Relaxed surfaces of Mg3B2O6 (Pnnm)

Miller indices refer to the conventional cell with roughly a = 5.4 Å, b = 4.5 Å, c = 8.4 Å. A slab's termination, or an adsorbate's site, needn't be the most stable one. Unless it was free, the lattice is the bulk crystal's, which may come from another functional.

A (101) slab (12 B, 18 Mg and 36 O atoms), relaxed in r2SCAN:
66
Lattice="4.499 0 0 0 9.9897 0 0 0 26.5138" pbc="T T F"
O 1.547 0.525 7.241
O 3.333 3.976 7.241
O 0.702 5.52 7.241
O 3.416 8.97 7.241
B 0.115 4.31 7.526
B 2.135 9.305 7.526
Mg 2.302 2.315 7.556
Mg 4.447 7.31 7.556
O 0.899 3.448 8.34
O 1.351 8.443 8.34
Mg 0.059 0.064 8.602
Mg 2.19 5.058 8.602
O 3.255 1.608 9.095
O 3.494 6.603 9.095
B 2.513 0.737 9.901
B 4.235 5.732 9.901
Mg 0.038 2.808 10.15
Mg 2.211 7.802 10.15
O 1.182 0.942 10.167
O 1.068 5.937 10.167
O 3.553 4.585 10.254
O 3.195 9.579 10.254
O 1.345 3.296 11.699
O 0.904 8.291 11.699
Mg 0.015 0.133 11.824
O 3.379 1.972 11.814
Mg 2.235 5.128 11.824
O 3.37 6.967 11.814
B 2.049 2.16 12.102
B 0.201 7.155 12.102
O 1.346 1.328 12.965
O 0.904 6.322 12.965
Mg 0 2.908 13.257
Mg 2.249 7.903 13.257
O 3.153 4.489 13.549
O 3.595 9.484 13.549
B 2.45 3.656 14.412
B 4.298 8.651 14.412
Mg 2.264 0.688 14.69
O 1.12 3.844 14.7
Mg 4.484 5.683 14.69
O 1.129 8.839 14.7
O 3.154 2.52 14.815
O 3.595 7.515 14.815
O 0.946 1.232 16.26
O 3.317 4.874 16.347
O 1.303 6.227 16.26
O 3.431 9.869 16.347
Mg 4.461 3.009 16.364
Mg 2.288 8.003 16.364
B 0.264 0.085 16.613
B 1.986 5.079 16.613
O 1.244 4.208 17.419
O 1.005 9.203 17.419
Mg 2.309 0.758 17.912
Mg 4.44 5.753 17.912
O 3.6 2.368 18.174
O 3.148 7.363 18.174
B 4.384 1.507 18.988
Mg 2.197 3.501 18.958
B 2.364 6.501 18.988
Mg 0.052 8.496 18.958
O 3.797 0.296 19.273
O 1.166 1.841 19.272
O 2.952 5.291 19.273
O 1.083 6.836 19.272
